Relaxed structures from a DFT study of the ligand transfer O* + NbF5 → O-NbF4* + F*, which hands F to a top Zr atom (originally bonded to 6 O) on bare monoclinic ZrO2(-111)

They can include metastable forms and reference structures, such as a clean host or a free molecule. Learned potentials proposed many of the starting structures, and made any amorphous part.

A slab (F5NbO72Zr36), relaxed in r2SCAN+rVV10 with the first 36 atoms held:
114
Lattice="11.9703 0 0 -4.9808 11.1149 0 0 0 25" pbc="T T F"
O 8.003 3.232 6
O 2.352 6.937 6
O -3.298 10.642 6
O 10.682 0.442 6.446
O 5.031 4.147 6.446
O -0.619 7.852 6.446
O 4.436 0.532 6.537
O -1.214 4.237 6.537
O 5.106 7.942 6.537
O 8.232 0.659 6.927
Zr 9.528 2.347 6.899
O 2.582 4.364 6.927
Zr 3.877 6.052 6.899
O -3.069 8.069 6.927
Zr -1.773 9.757 6.899
O 1.8 2.027 7.142
O 8.12 5.732 7.142
O 2.47 9.437 7.142
Zr 3.832 2.599 7.155
Zr -1.819 6.304 7.155
Zr 4.501 10.009 7.155
Zr 6.307 0.128 7.431
Zr 0.589 0.353 7.428
Zr 0.657 3.833 7.431
Zr 6.909 4.058 7.428
Zr 6.976 7.538 7.431
Zr 1.258 7.763 7.428
O 5.876 2.143 7.948
O 0.226 5.848 7.948
O 6.546 9.553 7.948
O -0.562 2.257 8.149
O 5.758 5.962 8.149
O 0.108 9.667 8.149
O 8.593 3.098 8.498
O 2.943 6.803 8.498
O -2.708 10.508 8.498
O 3.772 2.953 9.14
O -1.886 6.63 9.133
O 4.44 10.356 9.143
O 6.696 0.208 9.517
O 1.038 3.908 9.52
O 7.354 7.625 9.505
O 0.245 0.31 9.737
O 6.562 4.003 9.735
O 0.915 7.713 9.733
Zr 5.538 2.071 10.052
Zr -0.096 5.772 10.06
Zr 6.203 9.477 10.051
O 4.262 0.469 10.219
O 4.916 7.885 10.228
Zr -0.289 2.291 10.327
O -1.385 4.17 10.284
Zr 6.049 5.997 10.284
Zr 0.399 9.695 10.291
Zr 8.612 3.596 10.512
Zr 2.957 7.293 10.536
Zr -2.678 10.996 10.48
O 9.721 1.718 10.57
O 4.099 5.427 10.591
O -1.571 9.142 10.554
Zr -2.855 7.544 10.74
Zr 8.448 0.117 10.767
Zr 2.805 3.861 10.764
O 1.801 1.884 11.068
O 8.102 5.585 11.066
O 2.456 9.284 11.087
O 7.3 1.978 11.309
O 1.654 5.679 11.297
O -4.005 9.396 11.287
O -1.078 6.736 11.617
O 4.569 2.951 11.667
O 5.259 10.388 11.674
O 6.07 6.52 12.294
O 0.401 10.14 12.327
O -0.285 2.594 12.395
O -2.404 11.042 12.62
O 8.932 3.624 12.675
O 3.203 7.307 12.701
O -3.192 7.473 12.831
O 8.108 0.027 12.864
O 2.451 3.725 12.86
Zr 1.533 1.736 13.223
Zr 7.684 2.03 13.393
Zr 7.723 5.556 13.365
Zr 2.101 9.2 13.39
Zr -3.621 9.468 13.381
O -0.022 5.138 13.536
Zr 2.011 5.717 13.492
O 6.562 3.851 13.632
Zr -1.154 6.987 13.605
Zr 4.528 3.291 13.653
Zr 5.192 10.706 13.662
O 0.272 0.177 13.784
O 0.874 7.509 13.76
O 6.427 8.944 13.845
O 5.78 1.51 13.904
Zr -1.305 3.595 13.912
Zr 5.119 7.242 13.898
Zr -0.502 10.922 13.934
O 4.022 5.316 14.171
O 9.572 1.634 14.275
O 3.323 1.698 14.316
O -2.381 5.495 14.306
O -1.754 9.084 14.257
O 3.988 9.151 14.346
O 6.656 6.382 14.794
O 1.023 10.05 14.816
O 0.616 2.745 14.872
F 1.645 5.122 15.541
F -1.148 3.887 16.038
Nb 0.842 3.495 16.574
F 2.627 3.111 16.919
F 0.271 2.065 17.602
F 0.426 4.842 17.796

A slab (F5NbO72Zr36), relaxed in r2SCAN+rVV10 with the first 36 atoms held:
114
Lattice="11.9703 0 0 -4.9808 11.1149 0 0 0 25" pbc="T T F"
O 8.003 3.232 6
O 2.352 6.937 6
O -3.298 10.642 6
O 10.682 0.442 6.446
O 5.031 4.147 6.446
O -0.619 7.852 6.446
O 4.436 0.532 6.537
O -1.214 4.237 6.537
O 5.106 7.942 6.537
O 8.232 0.659 6.927
Zr 9.528 2.347 6.899
O 2.582 4.364 6.927
Zr 3.877 6.052 6.899
O -3.069 8.069 6.927
Zr -1.773 9.757 6.899
O 1.8 2.027 7.142
O 8.12 5.732 7.142
O 2.47 9.437 7.142
Zr 3.832 2.599 7.155
Zr -1.819 6.304 7.155
Zr 4.501 10.009 7.155
Zr 6.307 0.128 7.431
Zr 0.589 0.353 7.428
Zr 0.657 3.833 7.431
Zr 6.909 4.058 7.428
Zr 6.976 7.538 7.431
Zr 1.258 7.763 7.428
O 5.876 2.143 7.948
O 0.226 5.848 7.948
O 6.546 9.553 7.948
O -0.562 2.257 8.149
O 5.758 5.962 8.149
O 0.108 9.667 8.149
O 8.593 3.098 8.498
O 2.943 6.803 8.498
O -2.708 10.508 8.498
O 3.78 2.967 9.135
O -1.873 6.672 9.143
O 4.449 10.395 9.129
O 6.698 0.219 9.512
O 1.045 3.922 9.511
O 7.368 7.627 9.511
O 0.242 0.309 9.735
O 6.564 4.015 9.733
O 0.914 7.718 9.743
Zr 5.544 2.066 10.048
Zr -0.111 5.782 10.05
Zr 6.207 9.485 10.07
O 4.248 0.475 10.185
O -1.401 4.177 10.18
O 4.911 7.877 10.152
Zr -0.285 2.294 10.298
Zr 6.046 6.012 10.28
Zr 0.399 9.715 10.294
Zr 8.615 3.625 10.501
Zr 2.97 7.324 10.519
Zr -2.685 10.989 10.495
O 9.757 1.733 10.648
O 4.095 5.434 10.616
O -1.545 9.131 10.605
Zr 2.809 3.856 10.741
Zr 8.467 0.117 10.767
Zr -2.857 7.552 10.775
O 1.794 1.888 11.053
O 8.095 5.613 11.069
O 2.445 9.31 11.078
O 7.307 1.996 11.295
O 1.644 5.684 11.3
O -3.983 9.387 11.291
O 5.153 10.264 11.648
O 4.562 2.941 11.661
O -1.091 6.628 11.69
O -0.191 2.914 12.332
O 6.08 6.589 12.288
O 0.448 10.27 12.312
O 8.952 3.693 12.627
O 3.258 7.345 12.648
O -2.343 11.075 12.635
O 2.457 3.743 12.846
O 8.146 0.088 12.897
O -3.188 7.511 12.882
O 0.135 0.25 13.123
Zr 1.541 1.75 13.206
Zr 7.676 2.103 13.364
Zr 7.747 5.609 13.363
Zr 2.033 5.755 13.381
Zr 2.128 9.254 13.366
Zr -3.612 9.542 13.433
Zr 4.524 3.332 13.638
O 6.553 3.917 13.566
O 0.901 7.562 13.626
Zr -1.122 7.035 13.664
Zr 5.195 10.756 13.685
Zr -1.271 3.59 13.839
Zr 5.132 7.31 13.892
O 6.461 9.01 13.893
Zr -0.484 10.963 13.937
O 5.792 1.577 13.951
O 0.156 5.175 14.021
O 3.915 5.37 14.243
O -1.643 9.05 14.198
O 3.332 1.777 14.295
O 9.552 1.812 14.25
O -2.33 5.459 14.328
O 3.991 9.148 14.327
O 6.65 6.4 14.788
O 1.043 10.067 14.804
O 0.324 2.334 14.925
F -3.422 11.002 15.23
F 10.934 0.033 15.692
Nb 0.446 1.179 16.461
F 2.022 1.936 17.075
F -0.773 2.165 17.439
F -4.392 10.881 17.686

A slab (F5NbO72Zr36), relaxed in r2SCAN+rVV10 with the first 36 atoms held:
114
Lattice="11.9703 0 0 -4.9808 11.1149 0 0 0 25" pbc="T T F"
O 8.003 3.232 6
O 2.352 6.937 6
O -3.298 10.642 6
O 10.682 0.442 6.446
O 5.031 4.147 6.446
O -0.619 7.852 6.446
O 4.436 0.532 6.537
O -1.214 4.237 6.537
O 5.106 7.942 6.537
O 8.232 0.659 6.927
Zr 9.528 2.347 6.899
O 2.582 4.364 6.927
Zr 3.877 6.052 6.899
O -3.069 8.069 6.927
Zr -1.773 9.757 6.899
O 1.8 2.027 7.142
O 8.12 5.732 7.142
O 2.47 9.437 7.142
Zr 3.832 2.599 7.155
Zr -1.819 6.304 7.155
Zr 4.501 10.009 7.155
Zr 6.307 0.128 7.431
Zr 0.589 0.353 7.428
Zr 0.657 3.833 7.431
Zr 6.909 4.058 7.428
Zr 6.976 7.538 7.431
Zr 1.258 7.763 7.428
O 5.876 2.143 7.948
O 0.226 5.848 7.948
O 6.546 9.553 7.948
O -0.562 2.257 8.149
O 5.758 5.962 8.149
O 0.108 9.667 8.149
O 8.593 3.098 8.498
O 2.943 6.803 8.498
O -2.708 10.508 8.498
O 3.772 2.954 9.13
O -1.874 6.651 9.135
O 4.439 10.375 9.143
O 6.702 0.214 9.518
O 1.032 3.92 9.507
O 7.366 7.611 9.512
O 0.239 0.309 9.735
O 6.567 4.001 9.74
O 0.92 7.722 9.734
Zr -0.11 5.773 10.045
Zr 6.206 9.479 10.045
Zr 5.548 2.065 10.053
O 4.255 0.472 10.201
O -1.406 4.178 10.234
O 4.925 7.876 10.186
Zr -0.276 2.296 10.305
Zr 6.045 5.984 10.289
Zr 0.395 9.705 10.288
Zr 8.615 3.578 10.535
Zr 2.974 7.322 10.508
Zr -2.685 11.026 10.507
O 9.742 1.719 10.617
O 4.09 5.427 10.592
O -1.564 9.133 10.587
Zr 2.794 3.834 10.739
Zr -2.849 7.542 10.74
Zr 8.455 0.128 10.795
O 1.772 1.896 11.072
O 8.122 5.564 11.09
O 2.454 9.315 11.099
O 7.292 1.978 11.32
O 1.645 5.685 11.284
O -3.999 9.401 11.277
O 4.529 2.945 11.639
O -1.064 6.677 11.656
O 5.228 10.318 11.663
O -0.254 2.816 12.328
O 6.078 6.497 12.3
O 0.394 10.177 12.313
O 3.269 7.318 12.619
O -2.385 11.051 12.641
O 8.927 3.582 12.778
O -3.185 7.486 12.823
O 8.161 0.084 12.932
O 2.453 3.767 12.854
Zr 1.405 1.838 13.378
Zr 7.766 5.543 13.366
Zr 2.064 5.791 13.354
Zr 2.101 9.266 13.383
Zr -3.597 9.476 13.353
Zr 7.608 2.083 13.467
O 6.489 3.887 13.547
O 0.24 0.134 13.645
Zr 4.468 3.3 13.618
Zr -1.13 7.085 13.625
O 5.688 1.538 13.741
O 0.924 7.597 13.677
Zr 5.239 10.554 13.681
O 6.46 8.875 13.843
Zr -1.125 3.714 13.935
O 0.14 5.29 13.886
Zr 5.128 7.191 13.911
Zr -0.537 10.969 13.899
O 3.907 5.367 14.27
O -2.312 5.572 14.296
O 3.98 9.048 14.334
O -1.736 9.084 14.267
O 9.717 1.531 14.368
O 3.283 1.752 14.36
O 0.321 2.657 14.818
O 6.672 6.328 14.802
O 1.021 10.13 14.796
F 7.756 2.224 15.648
F 9.905 3.502 16.004
F 5.387 10.91 15.966
Nb 9.623 1.579 16.285
F 8.473 0.782 17.49
F 10.983 1.816 17.508

A slab (F5NbO72Zr36), relaxed in r2SCAN+rVV10 with the first 36 atoms held:
114
Lattice="11.9703 0 0 -4.9808 11.1149 0 0 0 25" pbc="T T F"
O 8.003 3.232 6
O 2.352 6.937 6
O -3.298 10.642 6
O 10.682 0.442 6.446
O 5.031 4.147 6.446
O -0.619 7.852 6.446
O 4.436 0.532 6.537
O -1.214 4.237 6.537
O 5.106 7.942 6.537
O 8.232 0.659 6.927
Zr 9.528 2.347 6.899
O 2.582 4.364 6.927
Zr 3.877 6.052 6.899
O -3.069 8.069 6.927
Zr -1.773 9.757 6.899
O 1.8 2.027 7.142
O 8.12 5.732 7.142
O 2.47 9.437 7.142
Zr 3.832 2.599 7.155
Zr -1.819 6.304 7.155
Zr 4.501 10.009 7.155
Zr 6.307 0.128 7.431
Zr 0.589 0.353 7.428
Zr 0.657 3.833 7.431
Zr 6.909 4.058 7.428
Zr 6.976 7.538 7.431
Zr 1.258 7.763 7.428
O 5.876 2.143 7.948
O 0.226 5.848 7.948
O 6.546 9.553 7.948
O -0.562 2.257 8.149
O 5.758 5.962 8.149
O 0.108 9.667 8.149
O 8.593 3.098 8.498
O 2.943 6.803 8.498
O -2.708 10.508 8.498
O 3.771 2.98 9.121
O 4.448 10.373 9.143
O -1.873 6.664 9.152
O 6.698 0.202 9.504
O 1.035 3.914 9.523
O 7.379 7.638 9.515
O 0.252 0.321 9.739
O 6.55 4.012 9.729
O 0.921 7.729 9.73
Zr 5.544 2.058 10.044
Zr 6.217 9.481 10.047
O 4.244 0.464 10.144
Zr -0.12 5.795 10.081
O 4.917 7.891 10.16
Zr -0.294 2.311 10.332
O -1.388 4.171 10.252
Zr 6.061 6.011 10.294
Zr 0.391 9.707 10.287
Zr 8.583 3.602 10.481
Zr 2.972 7.331 10.502
Zr -2.679 11.013 10.487
O 9.743 1.719 10.579
O -1.559 9.149 10.617
Zr 2.802 3.856 10.725
O 4.118 5.433 10.651
Zr 8.446 0.141 10.772
Zr -2.835 7.531 10.803
O 1.762 1.901 11.106
O 8.121 5.598 11.06
O 2.451 9.31 11.086
O 7.287 1.957 11.273
O 1.666 5.708 11.285
O -3.996 9.415 11.313
O 4.452 2.823 11.617
O -1.055 6.673 11.707
O 5.261 10.367 11.679
O 6.167 6.699 12.258
O 0.438 10.291 12.305
O -0.246 2.724 12.466
O 8.94 3.565 12.537
O 3.301 7.383 12.647
O -2.38 11.098 12.633
O 8.12 0.085 12.883
O 2.469 3.785 12.853
O -3.16 7.515 12.901
O 6.435 3.931 13.077
Zr 1.559 1.801 13.281
Zr 7.636 2.096 13.436
Zr 7.722 5.52 13.357
Zr 2.15 5.811 13.37
Zr 2.127 9.27 13.362
Zr -3.583 9.511 13.389
Zr 4.535 3.355 13.559
O 0.917 7.553 13.563
Zr 5.224 10.719 13.654
O 0.308 0.259 13.807
Zr -1.53 3.485 13.849
Zr -1.119 7.07 13.765
Zr 5.189 7.309 13.866
O 6.496 9 13.942
Zr -0.485 10.989 13.926
O 5.78 1.627 13.997
O 0.144 5.104 13.959
O 4.099 5.373 14.051
O -2.317 5.458 14.095
O 9.714 1.58 14.196
O 3.331 1.748 14.327
O -1.705 9.145 14.274
O 4.011 9.177 14.334
O 6.65 6.325 14.778
O 1.033 10.084 14.794
F 8.157 3.468 14.915
O 0.886 3.028 15.171
F 2.076 5.69 15.587
Nb 0.447 4.62 15.907
F -0.528 6.467 15.891
F -1.377 3.91 16.023
F 0.876 4.575 17.725

A slab (F5NbO72Zr36), relaxed in r2SCAN+rVV10 with the first 36 atoms held:
114
Lattice="11.9703 0 0 -4.9808 11.1149 0 0 0 25" pbc="T T F"
O 8.003 3.232 6
O 2.352 6.937 6
O -3.298 10.642 6
O 10.682 0.442 6.446
O 5.031 4.147 6.446
O -0.619 7.852 6.446
O 4.436 0.532 6.537
O -1.214 4.237 6.537
O 5.106 7.942 6.537
O 8.232 0.659 6.927
Zr 9.528 2.347 6.899
O 2.582 4.364 6.927
Zr 3.877 6.052 6.899
O -3.069 8.069 6.927
Zr -1.773 9.757 6.899
O 1.8 2.027 7.142
O 8.12 5.732 7.142
O 2.47 9.437 7.142
Zr 3.832 2.599 7.155
Zr -1.819 6.304 7.155
Zr 4.501 10.009 7.155
Zr 6.307 0.128 7.431
Zr 0.589 0.353 7.428
Zr 0.657 3.833 7.431
Zr 6.909 4.058 7.428
Zr 6.976 7.538 7.431
Zr 1.258 7.763 7.428
O 5.876 2.143 7.948
O 0.226 5.848 7.948
O 6.546 9.553 7.948
O -0.562 2.257 8.149
O 5.758 5.962 8.149
O 0.108 9.667 8.149
O 8.593 3.098 8.498
O 2.943 6.803 8.498
O -2.708 10.508 8.498
O 3.789 2.971 9.119
O -1.878 6.676 9.143
O 4.436 10.375 9.146
O 6.701 0.21 9.515
O 1.041 3.921 9.504
O 7.368 7.628 9.516
O 0.244 0.306 9.74
O 6.557 4.006 9.743
O 0.922 7.73 9.736
Zr -0.121 5.784 10.042
Zr 5.562 2.054 10.059
Zr 6.207 9.489 10.072
O 4.245 0.459 10.179
O -1.394 4.179 10.203
O 4.92 7.886 10.194
Zr -0.3 2.307 10.287
Zr 6.067 6.001 10.302
Zr 0.395 9.713 10.288
Zr 8.595 3.605 10.513
Zr 2.974 7.33 10.515
Zr -2.685 10.961 10.487
O 9.745 1.732 10.579
O 4.108 5.429 10.62
O -1.555 9.128 10.608
Zr 2.821 3.865 10.692
Zr 8.458 0.148 10.797
Zr -2.877 7.541 10.797
O 1.796 1.88 11.023
O 8.124 5.601 11.073
O 2.446 9.316 11.107
O 7.311 1.974 11.312
O 1.646 5.693 11.28
O -4.002 9.393 11.326
O 4.477 2.849 11.627
O -1.079 6.659 11.67
O 5.236 10.386 11.675
O 6.113 6.575 12.288
O 0.426 10.275 12.313
O -0.207 2.797 12.355
O 9.019 3.627 12.601
O 3.265 7.328 12.632
O -2.457 11.06 12.66
O 2.467 3.752 12.811
O 8.117 0.09 12.938
O -3.191 7.475 12.914
Zr 1.596 1.832 13.123
O 6.457 3.934 13.158
Zr 7.75 5.517 13.426
Zr 2.039 5.754 13.36
Zr 2.103 9.245 13.366
Zr 7.706 2.143 13.499
Zr -3.579 9.467 13.523
Zr 4.543 3.345 13.585
Zr -1.103 7.013 13.64
O 0.923 7.552 13.668
Zr 5.116 10.669 13.706
O 0.24 0.317 13.827
O 6.43 8.949 13.764
Zr -1.314 3.573 13.876
O 0.155 5.145 13.92
Zr 5.141 7.268 13.867
Zr -0.476 10.974 13.936
O 5.79 1.63 13.99
O 9.795 1.619 14.186
O 3.916 5.34 14.221
O -1.6 9.045 14.173
O 3.298 1.75 14.29
O -2.28 5.473 14.301
O 3.944 9.094 14.337
O 6.622 6.32 14.806
O 1.035 10.098 14.808
O 0.463 2.519 14.957
F 8.163 3.453 15.02
F -3.615 10.267 15.589
F 5.761 10.683 15.821
Nb 0.237 0.915 15.855
F 1.635 1.107 17.055
F 11.019 1.68 17.064

A slab (F5NbO72Zr36), relaxed in r2SCAN+rVV10 with the first 36 atoms held:
114
Lattice="11.9703 0 0 -4.9808 11.1149 0 0 0 25" pbc="T T F"
O 8.003 3.232 6
O 2.352 6.937 6
O -3.298 10.642 6
O 10.682 0.442 6.446
O 5.031 4.147 6.446
O -0.619 7.852 6.446
O 4.436 0.532 6.537
O -1.214 4.237 6.537
O 5.106 7.942 6.537
O 8.232 0.659 6.927
Zr 9.528 2.347 6.899
O 2.582 4.364 6.927
Zr 3.877 6.052 6.899
O -3.069 8.069 6.927
Zr -1.773 9.757 6.899
O 1.8 2.027 7.142
O 8.12 5.732 7.142
O 2.47 9.437 7.142
Zr 3.832 2.599 7.155
Zr -1.819 6.304 7.155
Zr 4.501 10.009 7.155
Zr 6.307 0.128 7.431
Zr 0.589 0.353 7.428
Zr 0.657 3.833 7.431
Zr 6.909 4.058 7.428
Zr 6.976 7.538 7.431
Zr 1.258 7.763 7.428
O 5.876 2.143 7.948
O 0.226 5.848 7.948
O 6.546 9.553 7.948
O -0.562 2.257 8.149
O 5.758 5.962 8.149
O 0.108 9.667 8.149
O 8.593 3.098 8.498
O 2.943 6.803 8.498
O -2.708 10.508 8.498
O 3.775 2.99 9.132
O -1.864 6.665 9.137
O 4.442 10.378 9.14
O 6.697 0.212 9.509
O 1.05 3.925 9.522
O 7.368 7.63 9.504
O 0.25 0.324 9.744
O 6.551 4.009 9.739
O 0.921 7.723 9.731
Zr 6.203 9.487 10.042
O 4.244 0.469 10.145
Zr 5.545 2.07 10.056
Zr -0.092 5.778 10.054
O -1.387 4.176 10.212
O 4.917 7.884 10.165
Zr -0.296 2.323 10.343
Zr 6.058 6.002 10.298
Zr 0.394 9.709 10.281
Zr 8.601 3.599 10.505
Zr 2.972 7.327 10.509
Zr -2.678 11.015 10.483
O 9.748 1.717 10.594
O -1.556 9.138 10.614
O 4.113 5.437 10.657
Zr -2.856 7.533 10.743
Zr 8.44 0.145 10.778
Zr 2.807 3.859 10.754
O 8.129 5.595 11.048
O 1.773 1.908 11.092
O 2.452 9.308 11.08
O 7.297 1.971 11.295
O 1.659 5.703 11.315
O -4.004 9.402 11.282
O 4.469 2.848 11.649
O -1.061 6.658 11.662
O 5.235 10.342 11.67
O 6.175 6.664 12.268
O 0.452 10.301 12.289
O -0.245 2.802 12.434
O 8.991 3.601 12.577
O -2.371 11.058 12.609
O 3.308 7.392 12.657
O -3.169 7.497 12.838
O 8.117 0.084 12.889
O 2.468 3.798 12.909
Zr 1.536 1.776 13.246
O 6.463 3.927 13.162
Zr -3.6 9.49 13.349
Zr 7.779 5.509 13.362
Zr 2.184 5.836 13.418
Zr 2.14 9.278 13.362
Zr 7.681 2.122 13.457
O 0.891 7.555 13.53
O 0.28 0.203 13.647
Zr 4.539 3.339 13.613
Zr -1.135 7.121 13.611
Zr 5.216 10.706 13.645
Zr 5.219 7.287 13.885
Zr -0.478 10.996 13.9
O 5.807 1.618 14.008
Zr -1.444 3.476 13.99
O 6.503 8.98 13.965
O 4.115 5.388 14.083
O 9.729 1.561 14.199
O 0.251 5.083 14.238
O -2.223 5.515 14.151
O -1.708 9.101 14.233
O 3.336 1.698 14.268
O 4.013 9.165 14.341
O 6.709 6.322 14.78
O 1.021 10.06 14.787
O 0.585 2.632 14.976
F 8.284 3.488 14.95
F 2.016 5.923 15.62
Nb 0.896 4.228 15.895
F 2.66 3.595 16.148
F -1.133 3.969 16.083
F 0.652 4.59 17.706

A slab (F5NbO72Zr36), relaxed in r2SCAN+rVV10 with the first 36 atoms held:
114
Lattice="11.9703 0 0 -4.9808 11.1149 0 0 0 25" pbc="T T F"
O 8.003 3.232 6
O 2.352 6.937 6
O -3.298 10.642 6
O 10.682 0.442 6.446
O 5.031 4.147 6.446
O -0.619 7.852 6.446
O 4.436 0.532 6.537
O -1.214 4.237 6.537
O 5.106 7.942 6.537
O 8.232 0.659 6.927
Zr 9.528 2.347 6.899
O 2.582 4.364 6.927
Zr 3.877 6.052 6.899
O -3.069 8.069 6.927
Zr -1.773 9.757 6.899
O 1.8 2.027 7.142
O 8.12 5.732 7.142
O 2.47 9.437 7.142
Zr 3.832 2.599 7.155
Zr -1.819 6.304 7.155
Zr 4.501 10.009 7.155
Zr 6.307 0.128 7.431
Zr 0.589 0.353 7.428
Zr 0.657 3.833 7.431
Zr 6.909 4.058 7.428
Zr 6.976 7.538 7.431
Zr 1.258 7.763 7.428
O 5.876 2.143 7.948
O 0.226 5.848 7.948
O 6.546 9.553 7.948
O -0.562 2.257 8.149
O 5.758 5.962 8.149
O 0.108 9.667 8.149
O 8.593 3.098 8.498
O 2.943 6.803 8.498
O -2.708 10.508 8.498
O 3.773 2.957 9.141
O -1.882 6.627 9.136
O 4.441 10.36 9.137
O 6.691 0.213 9.517
O 1.037 3.916 9.521
O 7.362 7.627 9.506
O 0.237 0.306 9.737
O 6.564 4.003 9.742
O 0.91 7.706 9.733
Zr 5.527 2.078 10.063
Zr -0.093 5.768 10.058
Zr 6.203 9.478 10.05
O 4.263 0.461 10.222
O 4.912 7.887 10.202
Zr -0.299 2.3 10.327
O -1.388 4.167 10.29
Zr 6.055 6 10.28
Zr 0.397 9.692 10.286
Zr 8.612 3.59 10.526
Zr 2.96 7.296 10.528
Zr -2.675 10.988 10.473
O 9.716 1.718 10.575
O 4.106 5.432 10.6
O -1.571 9.134 10.552
Zr -2.85 7.537 10.745
Zr 8.44 0.118 10.756
Zr 2.82 3.859 10.774
O 1.789 1.885 11.028
O 8.119 5.579 11.066
O 2.443 9.288 11.061
O 7.294 1.98 11.318
O 1.655 5.67 11.311
O -3.999 9.406 11.291
O -1.064 6.717 11.632
O 4.556 2.935 11.679
O 5.233 10.369 11.665
O 6.12 6.58 12.262
O 0.379 10.093 12.341
O -0.29 2.591 12.413
O -2.382 11.08 12.628
O 8.912 3.619 12.722
O 3.191 7.348 12.672
O 8.049 0.005 12.837
O -3.177 7.485 12.829
O 2.458 3.705 12.872
Zr 1.46 1.721 13.137
Zr 7.656 2.013 13.394
Zr 7.741 5.568 13.357
Zr 2.12 9.183 13.36
Zr -3.618 9.474 13.381
Zr 2.016 5.716 13.479
O 6.548 3.857 13.603
Zr -1.134 6.989 13.618
Zr 5.173 10.71 13.649
O 0.251 0.173 13.73
Zr 4.559 3.359 13.704
O 0.006 5.136 13.659
O 0.896 7.501 13.786
O 5.69 1.518 13.916
Zr 5.14 7.268 13.864
O 6.453 8.954 13.87
Zr -1.339 3.612 14.029
O 4.089 5.386 14.008
Zr -0.482 10.87 13.962
O 9.533 1.551 14.198
O -2.379 5.534 14.306
O -1.749 9.088 14.269
O 3.99 9.149 14.335
O 3.126 1.748 14.49
O 6.656 6.378 14.773
O 1.036 10.033 14.819
O 0.707 2.649 14.969
F 1.991 4.818 15.443
F 4.082 3.454 15.934
F 10.34 3.518 15.925
Nb 2.18 2.808 16.039
F 2.204 1.141 16.886
F 1.786 3.533 17.701

A slab (F5NbO72Zr36), relaxed in r2SCAN+rVV10 with the first 36 atoms held:
114
Lattice="11.9703 0 0 -4.9808 11.1149 0 0 0 25" pbc="T T F"
O 8.003 3.232 6
O 2.352 6.937 6
O -3.298 10.642 6
O 10.682 0.442 6.446
O 5.031 4.147 6.446
O -0.619 7.852 6.446
O 4.436 0.532 6.537
O -1.214 4.237 6.537
O 5.106 7.942 6.537
O 8.232 0.659 6.927
Zr 9.528 2.347 6.899
O 2.582 4.364 6.927
Zr 3.877 6.052 6.899
O -3.069 8.069 6.927
Zr -1.773 9.757 6.899
O 1.8 2.027 7.142
O 8.12 5.732 7.142
O 2.47 9.437 7.142
Zr 3.832 2.599 7.155
Zr -1.819 6.304 7.155
Zr 4.501 10.009 7.155
Zr 6.307 0.128 7.431
Zr 0.589 0.353 7.428
Zr 0.657 3.833 7.431
Zr 6.909 4.058 7.428
Zr 6.976 7.538 7.431
Zr 1.258 7.763 7.428
O 5.876 2.143 7.948
O 0.226 5.848 7.948
O 6.546 9.553 7.948
O -0.562 2.257 8.149
O 5.758 5.962 8.149
O 0.108 9.667 8.149
O 8.593 3.098 8.498
O 2.943 6.803 8.498
O -2.708 10.508 8.498
O 3.783 2.945 9.134
O -1.887 6.64 9.141
O 4.435 10.359 9.138
O 6.694 0.214 9.514
O 1.036 3.916 9.517
O 7.362 7.616 9.512
O 0.243 0.311 9.744
O 6.567 4.001 9.741
O 0.909 7.709 9.732
Zr -0.114 5.781 10.048
Zr 5.546 2.057 10.052
Zr 6.211 9.487 10.075
O 4.254 0.465 10.235
O 4.926 7.882 10.232
Zr -0.294 2.301 10.338
O -1.389 4.17 10.269
Zr 6.056 5.995 10.283
Zr 0.399 9.699 10.285
Zr 8.615 3.601 10.521
Zr 2.968 7.309 10.514
Zr -2.691 10.959 10.489
O 9.726 1.735 10.585
O 4.088 5.424 10.559
O -1.563 9.123 10.564
Zr 2.821 3.859 10.719
Zr 8.466 0.114 10.768
Zr -2.868 7.548 10.773
O 1.825 1.873 11.026
O 8.107 5.592 11.079
O 2.443 9.288 11.067
O 7.306 1.976 11.313
O 1.644 5.674 11.292
O -4.006 9.393 11.298
O 4.58 2.959 11.661
O -1.078 6.676 11.661
O 5.238 10.403 11.66
O 6.026 6.414 12.306
O 0.391 10.159 12.316
O -0.225 2.663 12.406
O 3.236 7.303 12.639
O 8.912 3.647 12.703
O -2.475 11.027 12.665
O 2.46 3.719 12.822
O -3.22 7.485 12.859
O 3.085 11.108 12.867
Zr 1.56 1.794 13.138
Zr 7.683 2.034 13.385
Zr 7.724 5.548 13.372
Zr 2.024 5.723 13.382
Zr 2.081 9.193 13.365
Zr -3.62 9.439 13.514
Zr 4.535 3.287 13.649
Zr -1.129 7.008 13.639
O 6.551 3.847 13.686
O 0.907 7.505 13.706
O 6.373 8.917 13.674
Zr 5.08 10.655 13.712
O 0.235 0.248 13.85
O 5.763 1.507 13.891
O 0.122 5.116 13.899
Zr 5.114 7.246 13.891
Zr -0.496 10.918 13.933
Zr -1.337 3.612 14.032
O 9.569 1.587 14.147
O -1.636 9.007 14.18
O 3.311 1.723 14.292
O 3.892 5.315 14.254
O -2.359 5.522 14.28
O 3.925 9.077 14.351
O 6.648 6.401 14.795
O 1.02 10.047 14.808
O 0.541 2.387 15.021
F -3.721 10.045 15.611
F 5.717 10.75 15.8
Nb 0.374 0.798 15.922
F 10.245 3.504 15.912
F 1.985 0.916 16.842
F -0.564 1.368 17.403
